Relaxed structures from a DFT study of interstitial H in amorphous In-Ga-Zn oxide (In:Ga:Zn = 5:1:6)

They can include metastable forms and reference structures, such as a clean host or a free molecule. Learned potentials proposed many of the starting structures, and made any amorphous part.

A periodic cell (Ga6HIn30O90Zn36, charge +1), relaxed in r2SCAN:
163
Lattice="12.7773 0 0 0 12.7773 0 0 0 12.7773" pbc="T T T"
O 12.559 4.022 0.148
In 1.991 4.642 0.059
Zn 5.135 8.67 0.058
O 7.664 0.169 0.282
In 1.141 8.544 0.449
Zn 4.282 12.026 0.364
Zn 9.081 11.596 0.61
In 8.376 5.126 0.716
O 4.29 4.118 0.85
O 7.849 7.077 0.82
O 9.275 9.736 0.789
Zn 5.115 2.373 1.131
O 10.252 1.761 1.344
O 2.608 12.591 1.336
Zn 11.685 0.032 1.432
O 10.52 5.456 1.467
O 12.519 10.947 1.601
O 6.896 2.34 1.709
In 2.042 1.896 1.798
In 11.441 3.355 1.794
In 11.077 9.414 1.79
O 5.542 8.805 1.942
O 5.425 12.027 2.033
Zn 6.931 0.45 2.101
O 0.028 1.618 2.216
O 1.977 4.216 2.165
O 1.914 8.993 2.29
O 9.999 12.119 2.306
In 6.44 6.943 2.404
Ga 3.762 4.773 2.541
O 7.452 4.998 2.608
O 4.428 6.441 2.584
Zn 3.704 8.341 2.648
O 12.279 7.493 2.739
O 3.9 1.917 2.806
Zn 1.131 10.745 2.923
Zn 5.985 10.366 3.02
Ga 11.177 6.081 3.122
Zn 9.66 1.162 3.229
Zn 7.361 3.152 3.341
In 3.721 12.426 3.304
O 11.892 4.365 3.595
O 10.229 9.473 3.712
O 7.927 0.305 3.815
O 4.139 10.386 3.784
Zn 9.039 11.254 3.777
O 9.273 3.073 3.922
Zn 1.089 4.278 3.935
O 1.634 12.367 4.041
Zn 0.2 0.981 4.08
O 7.472 10.13 4.219
O 3.773 4.305 4.32
Zn 8.35 5.37 4.343
O 7.238 7.162 4.299
Zn 8.744 8.365 4.277
O 9.938 6.491 4.381
In 0.862 7.868 4.36
O 3.023 7.788 4.506
O 1.297 2.497 4.659
Ga 4.385 2.551 4.679
O 0.517 9.977 4.676
O 11.17 1.066 4.825
O 4.707 0.605 4.949
O 6.243 2.825 4.937
O 1.304 5.795 5.154
In 10.749 3.169 5.353
In 6.857 0.777 5.511
In 3.934 9.332 5.545
In 11.287 9.768 5.521
In 3.381 6.024 5.66
O 9.581 11.219 5.79
O 12.13 7.912 5.935
In 1.294 11.486 6.024
Zn 10.739 6.599 6.195
O 8.054 5.09 6.283
Ga 1.882 2.234 6.354
In 6.941 7.057 6.413
O 8.67 8.391 6.387
In 7.588 10.266 6.383
O 3.693 2.607 6.491
O 5.258 5.923 6.477
O 3.181 10.919 6.535
O 11.307 4.709 6.572
Zn 4.279 12.453 6.583
Zn 6.883 3.594 6.717
O 5.672 8.867 6.679
In 10.625 12.758 6.728
Zn 0.391 5.218 6.768
O 6.345 11.91 6.757
O 12.129 11.226 6.919
O 1.528 0.57 6.991
O 7.708 1.828 7.087
H 3.401 3.995 7.166
O 2.742 7.945 7.183
O 10.611 2.051 7.318
O 0.936 3.38 7.454
O 3.184 4.862 7.63
Zn 8.926 5.321 8.04
O 10.28 6.746 8.111
Zn 5.034 5.319 8.325
O 4.351 0.337 8.411
Zn 4.569 2.252 8.377
In 4.413 8.47 8.406
O 0.798 6.07 8.522
Ga 1.433 7.84 8.535
O 8.014 10.127 8.479
In 12.106 2.642 8.571
O 5.93 3.621 8.56
O 7.504 6.755 8.621
In 8.96 8.269 8.656
Zn 12.647 10.406 8.716
Zn 5.824 11.823 8.662
In 8.857 1.803 8.802
O 9.815 12.718 8.774
O 1.646 11.034 8.89
In 2.153 0.295 9.031
O 12.577 8.478 9.21
O 8.896 3.87 9.27
In 1.955 4.277 9.3
Zn 11.809 6.572 9.307
O 4.733 10.283 9.32
O 4.861 6.786 9.53
O 0.203 1.038 9.625
O 2.947 2.352 9.555
O 2.639 8.364 9.872
O 11.295 10.769 10.038
In 9.026 11.099 10.009
O 0.054 3.831 10.106
Zn 7.097 3.767 10.251
Zn 6.626 6.862 10.421
O 6.87 11.879 10.383
In 2.868 10.433 10.549
O 9.414 8.95 10.639
In 11.44 12.753 10.565
O 7.582 1.845 10.668
O 10.703 2.131 10.716
Zn 10.237 4.167 10.726
Zn 5.987 10.184 10.829
O 10.89 5.961 10.881
Zn 3.296 6.887 10.876
O 2.947 4.982 11
Zn 11.391 9.101 11.024
O 2.63 12.549 11.101
Zn 3.355 1.599 11.336
O 6.691 5.176 11.488
O 6.657 8.53 11.456
Ga 6.612 0.513 11.56
In 0.078 2.343 11.609
O 9.674 12.363 11.634
O 1.391 10.139 12.003
O 4.47 10.409 12.121
O 4.999 1.074 12.301
In 9.161 1.677 12.326
O 9.171 3.756 12.305
O 12.525 0.379 12.391
Zn 5.027 5.395 12.383
Zn 8.403 8.514 12.384
O 2.045 2.48 12.522
O 4.133 7.075 12.573
In 11.836 6.132 12.684
O 1.111 6.537 12.717
Zn 1.312 11.958 12.67
O 11.791 8.342 12.768

A periodic cell (Ga6HIn30O90Zn36, charge +1), relaxed in HSE06:
163
Lattice="12.7773 0 0 0 12.7773 0 0 0 12.7773" pbc="T T T"
O 12.571 4.021 0.136
In 1.983 4.64 0.058
Zn 5.144 8.661 0.06
O 7.683 0.198 0.28
In 1.138 8.55 0.449
Zn 4.301 12.019 0.368
Zn 9.097 11.603 0.604
In 8.446 5.131 0.783
O 7.838 7.05 0.817
O 9.29 9.738 0.786
O 4.287 4.106 0.85
Zn 5.115 2.364 1.122
O 2.623 12.592 1.335
Zn 11.703 0.013 1.443
O 10.242 1.831 1.362
O 10.553 5.468 1.454
O 12.505 10.925 1.629
In 2.053 1.882 1.78
O 6.869 2.328 1.75
In 11.508 3.35 1.792
In 11.076 9.403 1.792
O 5.54 8.781 1.952
O 5.43 12.021 2.04
Zn 6.937 0.442 2.107
O 0.049 1.61 2.211
O 1.979 4.207 2.154
O 1.934 8.992 2.264
O 9.996 12.159 2.296
In 6.446 6.93 2.411
Ga 3.76 4.757 2.536
O 7.477 4.999 2.628
O 4.445 6.415 2.591
Zn 3.698 8.301 2.643
O 3.879 1.908 2.813
O 12.286 7.499 2.765
Zn 1.143 10.722 2.924
Zn 5.976 10.347 3.027
Ga 11.191 6.08 3.123
Zn 9.655 1.198 3.232
In 3.728 12.423 3.303
Zn 7.358 3.154 3.361
O 11.902 4.369 3.573
O 10.237 9.489 3.708
O 7.934 0.315 3.828
O 4.141 10.397 3.798
Zn 9.056 11.273 3.781
Zn 1.098 4.277 3.933
O 9.257 3.086 3.986
O 1.637 12.363 4.038
Zn 0.209 0.989 4.081
O 7.482 10.149 4.222
O 3.765 4.297 4.314
O 7.237 7.17 4.294
Zn 8.741 8.384 4.286
Zn 8.363 5.383 4.369
O 9.942 6.503 4.362
In 0.851 7.863 4.388
O 3.006 7.787 4.513
O 1.277 2.504 4.679
Ga 4.376 2.542 4.678
O 0.533 9.97 4.685
O 11.18 1.077 4.841
O 4.711 0.599 4.943
O 6.226 2.815 4.947
O 1.306 5.795 5.159
In 10.753 3.156 5.372
In 6.853 0.778 5.507
In 3.915 9.332 5.537
In 11.304 9.787 5.502
In 3.372 6.017 5.644
O 9.605 11.224 5.794
O 12.109 7.933 5.928
In 1.296 11.495 6.012
Zn 10.73 6.608 6.188
O 8.019 5.112 6.298
Ga 1.874 2.226 6.36
In 6.915 7.077 6.4
O 8.633 8.4 6.386
In 7.594 10.28 6.375
O 3.677 2.597 6.479
O 11.311 4.722 6.527
O 5.223 5.973 6.476
O 3.167 10.919 6.517
Zn 4.286 12.437 6.575
Zn 6.89 3.58 6.712
O 5.643 8.88 6.67
In 10.636 12.756 6.735
Zn 0.392 5.205 6.776
O 6.356 11.916 6.756
O 12.14 11.233 6.905
O 1.516 0.566 7
O 7.731 1.819 7.064
H 3.383 3.99 7.162
O 2.712 7.968 7.19
O 10.639 2.044 7.331
O 0.929 3.368 7.459
O 3.172 4.849 7.626
Zn 8.89 5.341 8.055
O 10.256 6.758 8.106
Zn 5.027 5.317 8.308
O 4.346 0.332 8.4
Zn 4.55 2.252 8.364
In 4.386 8.476 8.387
O 5.923 3.615 8.537
O 0.791 6.067 8.527
O 8.054 10.15 8.456
In 12.138 2.594 8.578
O 7.488 6.785 8.611
Ga 1.426 7.834 8.551
In 8.941 8.28 8.646
Zn 12.653 10.415 8.719
Zn 5.813 11.817 8.666
In 8.85 1.803 8.781
O 9.822 12.739 8.773
O 1.655 11.032 8.907
In 2.156 0.281 9.031
O 12.572 8.481 9.209
O 8.911 3.855 9.255
In 1.947 4.268 9.298
Zn 11.79 6.58 9.29
O 4.728 10.267 9.32
O 4.841 6.8 9.495
O 0.199 1.005 9.64
O 2.939 2.343 9.551
O 2.629 8.36 9.882
O 11.302 10.789 10.04
In 9.041 11.109 9.993
O 0.064 3.789 10.093
Zn 7.104 3.754 10.248
Zn 6.596 6.872 10.408
O 6.874 11.871 10.384
O 7.601 1.832 10.646
O 9.411 8.962 10.618
In 2.869 10.421 10.552
In 11.435 12.755 10.597
Zn 10.216 4.161 10.743
O 10.729 2.131 10.798
Zn 5.976 10.184 10.83
O 10.918 5.94 10.884
Zn 3.315 6.881 10.87
O 2.898 4.988 10.997
Zn 11.379 9.108 11.016
O 2.642 12.541 11.09
Zn 3.357 1.589 11.333
O 6.631 5.178 11.415
O 6.664 8.536 11.457
Ga 6.638 0.513 11.551
In 0.081 2.336 11.613
O 9.665 12.36 11.624
O 1.407 10.137 12.013
O 4.469 10.402 12.12
O 5.018 1.067 12.284
In 9.171 1.695 12.341
O 9.076 3.77 12.281
O 12.534 0.374 12.402
Zn 5.031 5.381 12.389
Zn 8.399 8.513 12.391
O 2.042 2.475 12.522
O 4.145 7.066 12.567
Zn 1.338 11.966 12.649
In 11.855 6.14 12.672
O 1.11 6.537 12.766
O 11.798 8.343 12.769

A periodic cell (Ga6HIn30O90Zn36, charge +1), relaxed in r2SCAN:
163
Lattice="12.7773 0 0 0 12.7773 0 0 0 12.7773" pbc="T T T"
In 1.964 4.61 0.072
Zn 5.224 8.637 0.101
O 12.523 4.026 0.178
O 7.656 0.161 0.26
Zn 4.31 12.019 0.385
In 1.093 8.512 0.566
Zn 9.085 11.598 0.608
In 8.36 5.168 0.663
O 4.333 4.088 0.841
O 7.751 7.091 0.769
O 9.263 9.73 0.78
Zn 5.109 2.339 1.119
O 10.245 1.745 1.328
O 2.615 12.568 1.327
Zn 11.695 0.057 1.441
O 10.448 5.581 1.375
O 12.572 10.934 1.573
O 6.876 2.296 1.719
In 11.331 3.4 1.839
In 11.07 9.452 1.778
In 2.004 1.875 1.872
O 5.532 8.79 2.009
Zn 6.923 0.407 2.087
O 5.428 11.966 2.052
O 2.021 4.187 2.168
O 12.754 1.653 2.25
O 10.053 12.067 2.283
In 6.423 6.912 2.418
O 1.943 8.947 2.389
Ga 3.796 4.737 2.518
O 7.478 5.004 2.587
O 4.42 6.415 2.614
O 12.284 7.64 2.691
O 3.908 1.851 2.791
Zn 3.726 8.29 2.757
Zn 1.138 10.749 2.934
Ga 11.169 6.21 3.012
Zn 5.942 10.338 3.107
Zn 9.721 1.125 3.245
Zn 7.463 3.14 3.283
In 3.712 12.394 3.285
O 11.969 4.587 3.39
O 10.217 9.502 3.706
O 7.971 0.247 3.752
O 9.377 3.08 3.776
Zn 9.038 11.23 3.767
Zn 1.02 4.301 3.892
O 4.087 10.383 3.894
O 1.585 12.473 3.963
Zn 0.044 1.175 4.155
O 3.914 4.229 4.28
Zn 8.392 5.414 4.309
O 9.937 6.589 4.308
O 7.227 7.118 4.335
Zn 8.739 8.372 4.306
O 7.452 10.113 4.267
In 0.915 7.848 4.364
O 1.354 2.528 4.62
Ga 4.452 2.452 4.614
O 3.096 7.686 4.641
O 0.575 10.002 4.696
O 4.828 0.519 4.875
O 11.049 1.051 4.89
O 6.324 2.756 4.92
O 1.336 5.773 5.135
In 6.964 0.757 5.478
In 11.322 9.788 5.486
In 10.087 3.124 5.739
In 3.443 5.789 5.687
In 3.717 9.375 5.665
O 9.574 11.152 5.806
O 12.134 7.917 5.885
In 1.191 11.701 5.895
Zn 10.798 6.538 6.113
O 8.393 4.647 6.159
Ga 1.962 2.317 6.32
O 3.782 2.478 6.399
O 5.505 5.638 6.389
In 6.816 7.205 6.413
O 8.576 8.4 6.396
In 7.613 10.328 6.413
Zn 6.591 3.927 6.476
O 11.296 4.672 6.478
Zn 4.297 12.527 6.546
O 3.038 11.074 6.61
In 10.443 0.036 6.719
O 8.499 1.501 6.682
Zn 0.365 5.199 6.721
O 5.51 8.854 6.733
O 6.371 11.975 6.812
O 12.11 11.286 6.893
O 1.478 0.683 7.039
O 2.592 8.3 7.28
O 1.075 3.469 7.444
O 10.781 2.056 7.512
O 3.22 5.212 7.71
Zn 8.911 5.304 7.963
O 10.248 6.747 8.028
H 2.285 10.777 8.069
Zn 4.515 2.334 8.278
O 4.34 0.366 8.395
O 6.016 3.567 8.42
Zn 5.024 5.284 8.354
O 0.718 6.107 8.494
O 7.484 6.705 8.529
In 4.327 8.45 8.494
O 7.992 10.106 8.503
In 12.342 2.636 8.592
Ga 1.367 7.852 8.59
In 8.941 8.245 8.637
Zn 12.548 10.404 8.6
Zn 5.775 11.838 8.691
In 8.941 1.806 8.78
O 9.819 12.688 8.824
O 1.704 10.978 8.857
In 2.216 0.375 9.047
O 8.901 3.856 9.222
In 2.079 4.391 9.246
Zn 11.744 6.55 9.245
O 12.511 8.518 9.211
O 4.668 10.298 9.354
O 3.008 2.402 9.576
O 4.88 6.785 9.555
O 0.275 0.999 9.693
O 2.583 8.345 9.96
In 9.041 11.076 10.022
O 0.231 3.819 10.146
O 11.369 10.796 10.054
Zn 7.112 3.74 10.18
Zn 6.638 6.847 10.406
O 6.862 11.867 10.37
In 11.44 0 10.579
O 7.595 1.821 10.605
O 9.453 8.94 10.607
Zn 10.218 4.131 10.713
In 2.92 10.401 10.698
O 10.74 2.14 10.768
O 10.869 5.921 10.827
Zn 6.005 10.173 10.817
Zn 3.278 6.9 10.966
Zn 11.447 9.096 10.99
O 3.023 4.974 11.063
O 2.635 12.514 11.066
Zn 3.344 1.6 11.366
O 6.685 5.141 11.407
O 6.695 8.527 11.409
Ga 6.618 0.509 11.532
O 9.677 12.346 11.637
In 0.082 2.35 11.662
O 1.428 10.097 12.089
O 4.54 10.386 12.171
O 5.003 1.044 12.288
In 9.156 1.67 12.327
O 9.129 3.747 12.289
Zn 4.994 5.315 12.288
O 12.531 0.37 12.415
Zn 8.425 8.512 12.361
O 2.046 2.446 12.577
In 11.837 6.12 12.617
O 4.227 7.054 12.594
O 1.122 6.531 12.71
O 11.788 8.338 12.741
Zn 1.263 11.912 12.745

A periodic cell (Ga6HIn30O90Zn36, charge +1), relaxed in HSE06:
163
Lattice="12.7773 0 0 0 12.7773 0 0 0 12.7773" pbc="T T T"
O 12.546 4.026 0.149
In 1.966 4.61 0.065
Zn 5.222 8.631 0.107
O 7.678 0.192 0.263
Zn 4.332 12.012 0.398
In 1.105 8.52 0.551
Zn 9.108 11.603 0.603
In 8.43 5.165 0.738
O 4.331 4.079 0.839
O 7.753 7.059 0.777
O 9.289 9.73 0.778
Zn 5.111 2.332 1.11
O 10.247 1.808 1.343
O 2.63 12.571 1.328
Zn 11.715 0.036 1.446
O 10.488 5.585 1.363
O 12.557 10.913 1.601
In 2.021 1.865 1.849
O 6.849 2.286 1.765
In 11.424 3.385 1.817
In 11.08 9.428 1.783
O 5.53 8.767 2.02
Zn 6.935 0.401 2.101
O 5.434 11.962 2.065
O 0.005 1.64 2.242
O 2.025 4.176 2.152
O 10.047 12.115 2.275
In 6.433 6.903 2.428
O 1.948 8.93 2.369
Ga 3.795 4.72 2.516
O 7.498 5.005 2.612
O 4.441 6.388 2.607
O 12.28 7.635 2.715
Zn 3.717 8.246 2.749
O 3.893 1.845 2.798
Zn 1.148 10.725 2.937
Ga 11.179 6.197 3.017
Zn 5.93 10.32 3.12
Zn 9.723 1.158 3.26
Zn 7.451 3.139 3.311
In 3.719 12.394 3.289
O 11.982 4.576 3.369
O 10.229 9.518 3.704
O 7.976 0.254 3.773
O 9.346 3.08 3.842
Zn 9.056 11.247 3.763
Zn 1.034 4.295 3.892
O 4.08 10.391 3.904
O 1.593 12.455 3.972
Zn 0.055 1.171 4.152
O 3.903 4.222 4.279
Zn 8.397 5.426 4.34
O 9.938 6.595 4.292
O 7.226 7.127 4.337
Zn 8.74 8.388 4.313
O 7.465 10.128 4.267
In 0.902 7.837 4.378
Ga 4.444 2.443 4.617
O 1.347 2.527 4.628
O 3.077 7.674 4.645
O 0.596 9.986 4.705
O 4.832 0.514 4.872
O 11.065 1.053 4.904
O 6.306 2.75 4.946
O 1.333 5.769 5.136
In 6.965 0.764 5.484
In 11.344 9.803 5.469
In 3.431 5.775 5.685
In 3.689 9.367 5.651
In 10.08 3.141 5.766
O 9.602 11.16 5.806
O 12.117 7.931 5.875
In 1.199 11.694 5.896
Zn 10.78 6.556 6.114
O 8.382 4.652 6.181
Ga 1.954 2.305 6.319
O 3.766 2.458 6.389
O 11.291 4.693 6.448
O 5.487 5.664 6.381
In 6.782 7.238 6.403
O 8.542 8.414 6.396
In 7.653 10.361 6.399
Zn 6.572 3.948 6.479
Zn 4.305 12.505 6.539
O 3.032 11.063 6.604
In 10.448 0.049 6.716
O 8.496 1.478 6.702
Zn 0.36 5.191 6.726
O 5.458 8.847 6.723
O 6.386 11.973 6.807
O 12.12 11.287 6.879
O 1.472 0.676 7.042
O 2.561 8.314 7.285
O 1.061 3.454 7.436
O 10.775 2.071 7.517
O 3.202 5.181 7.694
Zn 8.88 5.321 7.982
O 10.222 6.763 8.032
H 2.283 10.778 8.068
Zn 4.501 2.329 8.265
Zn 5.004 5.293 8.345
O 4.338 0.357 8.385
O 5.993 3.573 8.411
O 0.71 6.109 8.498
O 7.466 6.738 8.514
In 4.292 8.474 8.476
O 8.034 10.134 8.479
In 12.364 2.586 8.576
Ga 1.354 7.851 8.601
In 8.919 8.259 8.629
Zn 12.55 10.419 8.605
Zn 5.777 11.836 8.693
In 8.934 1.804 8.774
O 9.839 12.708 8.824
O 1.713 10.981 8.855
In 2.22 0.369 9.041
O 8.905 3.847 9.219
In 2.061 4.379 9.235
Zn 11.727 6.559 9.233
O 12.503 8.526 9.209
O 4.669 10.291 9.362
O 4.856 6.815 9.517
O 2.997 2.388 9.567
O 0.269 0.971 9.692
O 2.57 8.351 9.963
In 9.061 11.088 10.006
O 0.227 3.777 10.115
O 11.373 10.815 10.06
Zn 7.109 3.727 10.177
Zn 6.605 6.86 10.391
O 6.87 11.86 10.374
In 11.433 0.006 10.599
O 7.608 1.808 10.587
O 9.444 8.953 10.588
Zn 10.195 4.13 10.729
In 2.925 10.398 10.699
O 10.753 2.14 10.831
O 10.899 5.905 10.835
Zn 6 10.175 10.826
Zn 3.298 6.892 10.94
O 2.966 4.981 11.044
Zn 11.43 9.102 10.984
O 2.638 12.509 11.05
O 6.618 5.146 11.334
Zn 3.352 1.59 11.357
O 6.699 8.53 11.419
Ga 6.645 0.508 11.53
In 0.094 2.345 11.645
O 9.67 12.347 11.628
O 1.453 10.105 12.1
O 4.537 10.383 12.172
O 5.021 1.035 12.274
In 9.17 1.688 12.345
O 9.039 3.759 12.268
Zn 5.004 5.32 12.31
O 12.541 0.372 12.416
Zn 8.421 8.51 12.376
O 2.048 2.443 12.569
In 11.861 6.131 12.609
O 4.222 7.054 12.581
O 11.807 8.341 12.738
Zn 1.296 11.935 12.716
O 1.122 6.529 12.761

A periodic cell (Ga6HIn30O90Zn36, charge +1), relaxed in r2SCAN:
163
Lattice="12.7773 0 0 0 12.7773 0 0 0 12.7773" pbc="T T T"
O 12.519 4.029 0.142
In 1.955 4.61 0.054
Zn 5.216 8.653 0.092
O 7.653 0.152 0.277
Zn 4.324 12.017 0.402
In 1.112 8.522 0.532
In 8.363 5.184 0.644
Zn 9.084 11.593 0.612
O 4.327 4.082 0.837
O 7.765 7.109 0.772
O 9.276 9.73 0.781
Zn 5.111 2.335 1.13
O 2.62 12.566 1.315
Zn 11.689 0.054 1.443
O 10.233 1.759 1.364
O 10.456 5.59 1.381
O 12.558 10.944 1.573
O 6.889 2.294 1.705
In 11.359 3.404 1.81
In 11.077 9.444 1.784
In 2.004 1.87 1.852
O 5.529 8.803 1.999
Zn 6.945 0.413 2.119
O 2.003 4.186 2.146
O 5.441 11.978 2.067
O 12.756 1.646 2.239
O 10.032 12.08 2.288
In 6.423 6.927 2.403
O 1.952 8.954 2.358
Ga 3.775 4.745 2.506
O 7.48 5.014 2.568
O 4.423 6.416 2.578
O 12.286 7.636 2.702
Zn 3.725 8.289 2.744
O 3.901 1.853 2.785
Zn 1.145 10.738 2.91
Ga 11.173 6.203 3.023
Zn 5.951 10.339 3.112
Zn 9.731 1.134 3.284
Zn 7.431 3.161 3.278
In 3.717 12.397 3.289
O 11.964 4.571 3.392
O 10.215 9.503 3.712
O 7.973 0.265 3.808
Zn 9.055 11.248 3.797
O 9.326 3.062 3.857
Zn 1.025 4.286 3.889
O 4.097 10.38 3.898
O 1.598 12.449 3.944
Zn 0.037 1.157 4.144
O 3.847 4.236 4.265
Zn 8.374 5.444 4.283
O 9.946 6.582 4.324
O 7.218 7.143 4.317
Zn 8.73 8.385 4.312
O 7.462 10.13 4.273
In 0.921 7.827 4.366
O 1.347 2.507 4.605
Ga 4.425 2.477 4.615
O 3.098 7.669 4.627
O 0.575 9.977 4.676
O 4.806 0.534 4.888
O 11.062 0.943 4.888
O 6.278 2.799 4.874
O 1.329 5.759 5.137
In 6.933 0.814 5.497
In 11.331 9.749 5.482
In 3.451 5.775 5.7
In 3.749 9.344 5.658
In 9.958 3.2 5.814
O 9.593 11.144 5.843
O 12.143 7.886 5.896
In 1.23 11.66 5.865
Zn 10.775 6.531 6.141
O 8.363 4.815 6.182
Ga 1.944 2.303 6.311
O 3.759 2.497 6.404
O 5.509 5.58 6.4
In 6.841 7.127 6.413
O 8.566 8.39 6.402
In 7.598 10.317 6.418
Zn 6.713 3.778 6.572
O 11.268 4.652 6.578
O 3.064 11.043 6.61
Zn 4.291 12.526 6.55
Zn 0.355 5.204 6.716
O 5.539 8.819 6.722
In 10.607 12.729 6.747
O 8.107 1.978 6.808
O 6.404 12.006 6.82
O 12.167 11.227 6.897
O 1.476 0.652 7.002
O 2.614 8.277 7.275
O 1.032 3.445 7.427
O 10.68 2 7.458
O 3.193 5.205 7.716
Zn 8.915 5.336 8.034
O 10.255 6.779 8.051
H 2.313 10.78 8.056
Zn 4.494 2.337 8.284
Zn 5.006 5.27 8.342
O 4.322 0.369 8.392
In 12.24 2.669 8.538
O 5.984 3.569 8.5
O 0.708 6.105 8.489
In 4.354 8.445 8.488
O 7.949 10.103 8.514
O 7.489 6.715 8.569
Ga 1.39 7.835 8.593
In 8.929 8.263 8.643
Zn 12.594 10.377 8.625
Zn 5.772 11.859 8.69
In 8.86 1.805 8.791
O 1.728 10.977 8.845
O 9.744 12.686 8.763
In 2.176 0.388 9.029
In 2.038 4.371 9.231
O 12.542 8.511 9.242
O 8.902 3.867 9.255
Zn 11.749 6.56 9.263
O 4.68 10.301 9.342
O 0.212 1.013 9.62
O 2.97 2.393 9.57
O 4.888 6.773 9.553
O 2.607 8.345 9.955
O 11.355 10.812 10.017
In 9.02 11.086 10.01
O 0.16 3.821 10.101
Zn 7.097 3.754 10.211
Zn 6.637 6.847 10.422
O 6.854 11.886 10.372
In 11.424 0.004 10.578
O 7.585 1.834 10.645
O 9.45 8.964 10.609
Zn 10.23 4.133 10.726
In 2.929 10.41 10.683
O 10.715 2.125 10.764
O 10.857 5.937 10.838
Zn 6.013 10.178 10.803
Zn 3.296 6.874 10.936
O 2.981 4.967 11.038
Zn 11.439 9.121 10.992
O 2.6 12.525 11.044
Zn 3.337 1.592 11.357
O 6.693 8.536 11.413
O 6.711 5.155 11.46
Ga 6.611 0.511 11.555
In 0.074 2.354 11.62
O 9.662 12.345 11.628
O 1.423 10.115 12.065
O 4.543 10.403 12.16
O 4.989 1.041 12.294
O 9.169 3.749 12.317
Zn 5.02 5.343 12.343
O 12.524 0.379 12.399
In 9.149 1.674 12.353
Zn 8.427 8.526 12.359
O 2.029 2.443 12.556
In 11.833 6.14 12.623
O 4.222 7.067 12.578
O 1.116 6.534 12.716
O 11.797 8.356 12.738
Zn 1.271 11.934 12.718

A periodic cell (Ga6HIn30O90Zn36, charge +1), relaxed in HSE06:
163
Lattice="12.7773 0 0 0 12.7773 0 0 0 12.7773" pbc="T T T"
In 1.946 4.617 0.048
O 12.533 4.03 0.119
Zn 5.209 8.648 0.096
O 7.677 0.188 0.274
Zn 4.355 12.02 0.409
In 1.108 8.536 0.524
Zn 9.094 11.59 0.594
In 8.431 5.176 0.718
O 4.339 4.074 0.84
O 7.75 7.067 0.77
O 9.286 9.722 0.78
Zn 5.132 2.331 1.126
O 2.646 12.578 1.309
Zn 11.707 0.034 1.447
O 10.246 1.811 1.381
O 10.486 5.598 1.372
O 12.553 10.923 1.597
In 2.034 1.866 1.821
O 6.884 2.288 1.755
In 11.454 3.381 1.805
In 11.078 9.438 1.787
O 5.527 8.78 2.006
Zn 6.973 0.409 2.136
O 2.011 4.175 2.127
O 5.459 11.976 2.076
O 0.021 1.632 2.222
O 1.959 8.939 2.337
O 10.024 12.103 2.261
In 6.428 6.916 2.408
Ga 3.777 4.728 2.503
O 7.513 5.012 2.604
O 4.441 6.39 2.579
O 12.278 7.636 2.726
Zn 3.717 8.252 2.741
O 3.898 1.852 2.788
Zn 1.16 10.709 2.916
Ga 11.178 6.196 3.029
Zn 5.944 10.32 3.122
Zn 9.773 1.132 3.321
Zn 7.462 3.151 3.311
In 3.737 12.395 3.289
O 11.982 4.572 3.37
O 10.227 9.518 3.71
O 7.992 0.269 3.837
Zn 9.08 11.264 3.798
O 9.332 3.015 3.944
Zn 1.04 4.277 3.888
O 4.097 10.382 3.905
O 1.636 12.418 3.95
Zn 0.089 1.116 4.125
O 3.832 4.231 4.266
Zn 8.355 5.493 4.321
O 9.942 6.594 4.312
O 7.2 7.169 4.317
Zn 8.722 8.413 4.323
O 7.475 10.149 4.275
In 0.903 7.813 4.38
O 1.346 2.5 4.606
Ga 4.421 2.47 4.612
O 3.072 7.66 4.634
O 0.597 9.962 4.687
O 11.141 0.771 4.847
O 4.82 0.531 4.881
O 6.265 2.802 4.893
O 1.316 5.754 5.14
In 6.938 0.832 5.502
In 11.354 9.766 5.463
In 3.718 9.34 5.646
In 3.429 5.764 5.697
In 9.887 3.264 5.887
O 12.124 7.902 5.887
O 9.617 11.13 5.857
In 1.237 11.653 5.867
Zn 10.748 6.564 6.148
O 8.329 4.84 6.206
Ga 1.935 2.292 6.306
O 3.746 2.471 6.39
O 5.479 5.621 6.392
In 6.792 7.175 6.409
O 8.52 8.403 6.404
In 7.633 10.358 6.407
Zn 4.3 12.514 6.541
Zn 6.671 3.806 6.575
O 11.238 4.691 6.571
O 3.062 11.037 6.605
Zn 0.335 5.195 6.721
O 5.482 8.825 6.722
In 10.64 12.717 6.732
O 8.096 1.99 6.825
O 6.424 12.021 6.817
O 12.186 11.213 6.895
O 1.472 0.644 7.003
O 2.581 8.29 7.286
O 10.692 1.995 7.417
O 1.008 3.428 7.41
O 3.168 5.164 7.696
Zn 8.876 5.37 8.065
O 10.22 6.811 8.062
H 2.313 10.782 8.058
Zn 4.475 2.339 8.272
Zn 4.976 5.283 8.332
O 4.32 0.365 8.382
In 12.257 2.605 8.514
O 5.958 3.582 8.487
O 0.696 6.106 8.494
In 4.314 8.471 8.478
O 7.974 10.138 8.494
O 7.461 6.753 8.559
Ga 1.377 7.832 8.61
In 8.894 8.286 8.639
Zn 12.6 10.385 8.639
Zn 5.772 11.858 8.69
O 9.764 12.703 8.746
In 8.86 1.797 8.778
O 1.74 10.98 8.847
In 2.182 0.381 9.021
O 8.922 3.854 9.237
In 2.007 4.36 9.217
O 12.535 8.515 9.249
Zn 11.727 6.572 9.253
O 4.678 10.299 9.352
O 4.857 6.801 9.517
O 0.204 0.973 9.608
O 2.953 2.384 9.558
O 2.593 8.352 9.965
O 11.355 10.827 10.023
In 9.036 11.104 9.989
O 0.142 3.771 10.063
Zn 7.103 3.742 10.2
Zn 6.596 6.859 10.411
O 6.861 11.883 10.375
In 11.425 0.004 10.604
O 7.605 1.824 10.617
O 9.432 8.983 10.591
Zn 10.216 4.128 10.739
In 2.934 10.41 10.687
O 10.732 2.118 10.825
O 10.886 5.921 10.849
Zn 6.006 10.185 10.814
Zn 3.311 6.865 10.921
O 2.901 4.979 11.017
Zn 11.412 9.123 10.987
O 2.609 12.524 11.027
Zn 3.346 1.588 11.348
O 6.658 5.158 11.391
O 6.689 8.541 11.421
Ga 6.641 0.518 11.545
In 0.081 2.352 11.607
O 9.655 12.345 11.613
O 1.446 10.124 12.075
O 4.54 10.403 12.163
O 5.013 1.044 12.278
O 9.081 3.756 12.29
O 12.538 0.38 12.398
In 9.169 1.688 12.374
Zn 5.047 5.345 12.373
Zn 8.413 8.52 12.371
O 2.03 2.448 12.541
In 11.847 6.154 12.621
O 4.225 7.057 12.567
O 11.803 8.363 12.739
Zn 1.307 11.955 12.698
O 1.108 6.538 12.771
